Relaxed surfaces of In2Ge2O7 (Fd-3m)

Miller indices refer to the conventional cell with roughly a = 9.7 Å. A slab's termination, or an adsorbate's site, needn't be the most stable one. Unless it was free, the lattice is the bulk crystal's, which may come from another functional.

A (331) slab (20 Ge, 20 In and 70 O atoms), relaxed in r2SCAN with the first 45 atoms held:
110
Lattice="6.8859 0 0 3.4429 15.0074 0 0 0 27.2488" pbc="T T F"
O 8.607 9.083 11.39
O 5.164 8.644 11.494
O 7.205 14.144 11.638
O 10.01 14.144 11.638
O 1.721 6.274 12.052
Ge 3.443 5.529 12.228
Ge 6.886 5.529 12.228
In 5.164 13.033 12.228
Ge 8.607 13.033 12.228
O 5.164 4.784 12.404
O 3.124 11.921 12.818
O 7.205 11.921 12.818
O 1.721 2.414 12.962
O 5.164 1.975 13.066
In 3.443 0.79 13.345
In 6.886 0.79 13.345
O 3.762 7.036 13.314
O 6.567 7.036 13.314
Ge 5.164 8.294 13.345
In 8.607 8.294 13.345
O 3.762 9.552 13.377
O 6.567 9.552 13.377
O 5.164 14.612 13.624
O 8.607 14.173 13.728
O 3.124 4.666 13.872
O 7.205 4.666 13.872
O 5.164 11.803 14.286
Ge 1.721 3.554 14.462
In 5.164 3.554 14.462
Ge 3.443 11.058 14.462
Ge 6.886 11.058 14.462
O 8.607 10.313 14.638
O 3.124 2.443 15.052
O 7.205 2.443 15.052
O 5.164 7.943 15.196
O 1.721 7.504 15.3
O 3.124 12.565 15.548
O 7.205 12.565 15.548
O 3.762 0.073 15.611
O 6.567 0.073 15.611
In 3.443 6.319 15.579
In 6.886 6.319 15.579
In 5.164 13.823 15.579
Ge 8.607 13.823 15.579
O 5.164 5.134 15.858
O 3.238 3.126 7.283
O 7.091 3.126 7.283
In 5.164 1.967 7.914
Ge 1.721 2.217 7.953
O 0.351 0.896 8.395
O 3.092 0.896 8.395
O 5.164 6.284 8.389
O 1.721 5.974 8.536
In 3.503 4.942 8.749
In 6.826 4.942 8.749
O 5.164 3.585 9.249
O 1.721 3.242 9.399
O 3.645 8.653 9.446
O 6.683 8.653 9.446
O 5.164 0.313 9.583
Ge 5.164 7.566 9.897
In 8.607 7.558 9.901
Ge 0.078 0.116 10.046
Ge 3.365 0.116 10.046
O 5.164 14.319 10.199
O 3.797 6.333 10.584
O 6.532 6.333 10.584
O 8.607 11.788 10.703
O 5.164 11.453 10.876
In 3.44 10.3 10.981
In 6.889 10.3 10.981
O 3.189 1.554 11.126
O 7.14 1.554 11.126
Ge 1.721 2.853 11.156
In 5.164 2.991 11.187
O 3.137 3.981 11.319
O 7.192 3.981 11.319
O 1.721 4.751 16.074
O 3.746 10.13 16.095
O 6.583 10.13 16.095
In 8.607 9.215 16.48
Ge 3.367 1.591 16.619
Ge 6.961 1.591 16.619
Ge 5.164 9.07 16.606
O 5.164 2.112 16.812
O 1.721 0.821 16.898
O 3.689 7.774 17.275
O 6.639 7.774 17.275
O 5.164 12.938 17.512
O 8.607 13.361 17.54
O 3.12 2.982 17.836
O 7.209 2.982 17.836
Ge 1.721 4.226 17.82
In 3.391 11.923 17.792
In 6.938 11.923 17.792
In 5.164 4.288 17.974
O 8.607 10.55 18.028
O 5.164 10.044 18.103
O 3.09 5.339 18.384
O 7.239 5.339 18.384
Ge 3.507 7.098 18.944
Ge 6.822 7.098 18.944
O 5.164 6.258 19.173
O 8.607 7.552 19.224
Ge 5.164 9.86 19.85
In 8.607 9.728 19.961
O 3.648 10.983 20.004
O 6.68 10.983 20.004
O 3.815 8.483 20.091
O 6.514 8.483 20.091

A (110) slab (12 Ge, 12 In and 42 O atoms), relaxed in r2SCAN:
66
Lattice="6.8859 0 0 0 9.7381 0 0 0 24.6688" pbc="T T F"
In 1.721 7.815 7.324
O 0.266 1.281 7.397
O 3.177 1.281 7.397
O 3.629 8.368 7.411
O 6.7 8.368 7.411
Ge 1.721 2.085 7.633
O 1.721 3.693 8.243
Ge 3.513 9.645 8.714
Ge 6.816 9.645 8.714
O 1.721 6.169 8.813
O 5.164 0.572 8.913
O 5.164 3.669 8.879
O 5.164 6.382 8.879
O 1.721 9.139 9.033
In 3.53 4.955 9.101
In 6.799 4.955 9.101
O 0.321 1.317 10.126
O 3.122 1.317 10.126
O 3.755 8.511 10.279
O 6.574 8.511 10.279
In 5.164 2.259 10.382
Ge 5.164 7.279 10.517
In 1.721 7.318 10.601
Ge 1.721 2.344 10.741
O 0.41 3.652 10.906
O 3.033 3.652 10.906
O 3.734 6.106 10.975
O 6.595 6.106 10.975
O 5.164 1.204 12.334
O 1.721 1.499 12.334
O 5.164 4.11 12.334
Ge 0.002 4.85 12.334
Ge 3.441 4.85 12.334
O 1.721 5.618 12.334
O 5.164 8.018 12.334
O 1.721 8.513 12.334
In 3.544 9.572 12.334
In 6.785 9.572 12.334
O 3.734 6.106 13.694
O 6.595 6.106 13.694
O 0.41 3.652 13.763
O 3.033 3.652 13.763
Ge 1.721 2.344 13.928
In 1.721 7.318 14.068
Ge 5.164 7.279 14.152
In 5.164 2.259 14.287
O 3.755 8.511 14.389
O 6.574 8.511 14.389
O 0.321 1.317 14.542
O 3.122 1.317 14.542
In 3.53 4.955 15.567
In 6.799 4.955 15.567
O 1.721 9.139 15.636
O 5.164 0.572 15.756
O 5.164 3.669 15.79
O 5.164 6.382 15.79
O 1.721 6.169 15.856
Ge 3.513 9.645 15.954
Ge 6.816 9.645 15.954
O 1.721 3.693 16.426
Ge 1.721 2.085 17.036
O 0.266 1.281 17.272
O 3.177 1.281 17.272
In 1.721 7.815 17.344
O 3.629 8.368 17.258
O 6.7 8.368 17.258

A (331) slab (20 Ge, 20 In and 70 O atoms), relaxed in r2SCAN with the first 43 atoms held:
110
Lattice="6.8859 0 0 3.4429 15.0074 0 0 0 25.9246" pbc="T T F"
Ge 3.443 5.529 10.904
Ge 6.886 5.529 10.904
In 5.164 13.033 10.904
Ge 8.607 13.033 10.904
O 5.164 4.784 11.08
O 3.124 11.921 11.494
O 7.205 11.921 11.494
O 1.721 2.414 11.638
O 5.164 1.975 11.742
In 3.443 0.79 12.021
In 6.886 0.79 12.021
O 3.762 7.036 11.99
O 6.567 7.036 11.99
Ge 5.164 8.294 12.021
In 8.607 8.294 12.021
O 3.762 9.552 12.052
O 6.567 9.552 12.052
O 5.164 14.612 12.3
O 8.607 14.173 12.404
O 3.124 4.666 12.548
O 7.205 4.666 12.548
O 5.164 11.803 12.962
Ge 1.721 3.554 13.138
In 5.164 3.554 13.138
Ge 3.443 11.058 13.138
Ge 6.886 11.058 13.138
O 8.607 10.313 13.314
O 3.124 2.443 13.728
O 7.205 2.443 13.728
O 5.164 7.943 13.872
O 1.721 7.504 13.976
O 3.124 12.565 14.224
O 7.205 12.565 14.224
O 3.762 0.073 14.286
O 6.567 0.073 14.286
In 3.443 6.319 14.255
In 6.886 6.319 14.255
In 5.164 13.823 14.255
Ge 8.607 13.823 14.255
O 5.164 5.134 14.534
O 1.721 4.695 14.638
O 3.762 10.195 14.782
O 6.567 10.195 14.782
O 5.164 6.542 7.132
O 1.721 6.236 7.158
In 3.477 5.154 7.632
In 6.852 5.154 7.632
O 1.721 3.602 7.738
O 5.164 3.841 7.762
O 5.164 0.041 8.042
O 3.638 8.833 8.149
O 6.691 8.833 8.149
O 5.164 14.555 8.244
In 8.607 7.813 8.49
Ge 5.164 7.725 8.579
Ge 3.448 0.059 8.723
Ge 6.881 0.059 8.723
O 3.236 1.69 9.3
O 7.093 1.69 9.3
O 3.768 6.463 9.324
O 6.561 6.463 9.324
Ge 1.721 3.001 9.425
O 8.607 12.028 9.366
O 5.164 11.564 9.498
In 5.164 3.072 9.673
In 3.477 10.329 9.744
In 6.852 10.329 9.744
O 3.148 4.006 9.902
O 7.181 4.006 9.902
O 8.607 9.183 10.149
O 5.164 8.691 10.194
O 7.073 14.258 10.299
O 10.141 14.258 10.299
O 1.721 6.218 10.842
O 5.164 2.368 15.238
In 8.607 9.277 15.184
Ge 5.164 9.121 15.292
Ge 3.459 1.579 15.416
Ge 6.87 1.579 15.416
O 1.721 0.852 15.589
O 3.713 7.915 15.958
O 6.616 7.915 15.958
O 8.607 13.346 16.118
O 5.164 12.952 16.243
Ge 1.721 4.279 16.374
O 3.123 3.125 16.493
O 7.205 3.125 16.493
In 5.164 4.24 16.53
O 3.05 5.502 16.768
O 7.279 5.502 16.768
O 8.607 10.578 16.828
O 5.164 10.12 16.877
In 3.439 11.877 16.89
In 6.89 11.877 16.89
O 3.806 0.698 17.022
O 6.522 0.698 17.022
Ge 3.516 7.075 17.543
Ge 6.813 7.075 17.543
Ge 8.607 14.495 17.492
In 5.164 14.671 17.515
O 5.164 6.151 17.727
O 8.607 7.577 17.86
O 3.22 13.595 18.255
O 7.109 13.595 18.255
Ge 5.164 9.654 18.622
In 8.607 9.59 18.733
O 3.857 8.289 18.821
O 6.472 8.289 18.821
O 3.651 10.744 18.894
O 6.678 10.744 18.894

A (211) slab (24 Ge, 24 In and 84 O atoms), relaxed in r2SCAN with the first 68 atoms held:
132
Lattice="6.8859 0 0 0 16.8669 0 0 0 29.064" pbc="T T F"
O 1.721 0.442 11.514
O 1.721 13.092 11.514
O 3.762 1.848 11.955
O 6.567 1.848 11.955
O 3.762 6.064 11.955
O 6.567 6.064 11.955
Ge 0 0 12.139
Ge 3.443 0 12.139
In 0 8.433 12.139
In 3.443 8.433 12.139
O 0.319 10.802 12.324
O 3.124 10.802 12.324
O 0.319 15.019 12.324
O 3.124 15.019 12.324
O 5.164 3.775 12.765
O 5.164 16.425 12.765
O 1.721 3.514 13.133
In 1.721 5.622 13.133
Ge 5.164 5.622 13.133
O 1.721 7.731 13.133
Ge 1.721 14.056 13.133
In 5.164 14.056 13.133
O 5.164 7.47 13.502
O 5.164 11.687 13.502
O 0.319 0.442 13.943
O 3.124 0.442 13.943
O 0.319 13.092 13.943
O 3.124 13.092 13.943
In 0 2.811 14.127
In 3.443 2.811 14.127
Ge 0 11.245 14.127
Ge 3.443 11.245 14.127
O 3.762 5.18 14.312
O 6.567 5.18 14.312
O 3.762 9.397 14.312
O 6.567 9.397 14.312
O 1.721 10.802 14.753
O 1.721 15.019 14.753
Ge 1.721 0 15.121
In 5.164 0 15.121
O 5.164 2.108 15.121
In 1.721 8.433 15.121
Ge 5.164 8.433 15.121
O 5.164 14.759 15.121
O 1.721 1.848 15.49
O 1.721 6.064 15.49
O 3.762 7.47 15.931
O 6.567 7.47 15.931
O 3.762 11.687 15.931
O 6.567 11.687 15.931
Ge 0 5.622 16.115
Ge 3.443 5.622 16.115
In 0 14.056 16.115
In 3.443 14.056 16.115
O 0.319 3.775 16.299
O 3.124 3.775 16.299
O 0.319 16.425 16.299
O 3.124 16.425 16.299
O 5.164 5.18 16.74
O 5.164 9.397 16.74
Ge 1.721 2.811 17.109
In 5.164 2.811 17.109
O 1.721 9.136 17.109
In 1.721 11.245 17.109
Ge 5.164 11.245 17.109
O 1.721 13.353 17.109
O 5.164 0.442 17.478
O 5.164 13.092 17.478
O 5.164 3.346 7.267
In 5.164 5.4 7.767
O 3.696 0.284 7.967
O 6.633 0.284 7.967
In 3.641 2.345 8.288
In 6.688 2.345 8.288
O 0.234 5.425 8.336
O 3.209 5.425 8.336
O 5.164 14.686 8.924
O 1.721 2.094 9.05
O 1.721 14.601 9.128
Ge 5.164 16.487 9.095
In 1.721 16.634 9.117
O 5.164 1.807 9.652
O 5.164 6.141 9.792
O 0.21 11.645 9.955
O 3.233 11.645 9.955
Ge 3.457 5.509 10.149
Ge 6.871 5.509 10.149
In 0.034 13.828 10.111
In 3.409 13.828 10.111
O 3.652 3.732 10.392
O 6.677 3.732 10.392
O 3.756 16.447 10.353
O 6.572 16.447 10.353
O 1.721 5.683 10.678
O 1.721 9.182 10.888
Ge 1.721 11.134 11.031
In 1.721 2.594 11.149
In 5.164 11.149 11.102
Ge 5.164 2.779 11.191
O 5.164 9.046 11.16
O 5.164 13.288 11.23
O 0.261 1.833 17.936
O 3.182 1.833 17.936
O 0.34 6.172 17.897
O 3.103 6.172 17.897
Ge 0.066 0.035 18.001
Ge 3.377 0.035 18.001
In 3.524 8.313 18.087
In 6.805 8.313 18.087
O 3.698 10.997 18.249
O 6.631 10.997 18.249
O 3.808 15.18 18.619
O 6.521 15.18 18.619
O 1.721 3.884 18.745
Ge 1.721 5.609 18.814
O 1.721 16.46 18.758
Ge 5.164 13.944 19.084
O 5.164 7.924 19.261
In 1.721 14.048 19.259
O 1.721 6.966 19.951
Ge 3.488 11.192 20.006
Ge 6.84 11.192 20.006
O 1.721 11.866 20.042
O 3.783 13.119 19.983
O 6.545 13.119 19.983
O 0.461 9.449 20.082
O 2.982 9.449 20.082
O 5.164 10.802 20.776
Ge 1.721 8.306 21.193
In 5.164 8.492 21.283
O 0.206 8.061 22.145
O 3.237 8.061 22.145
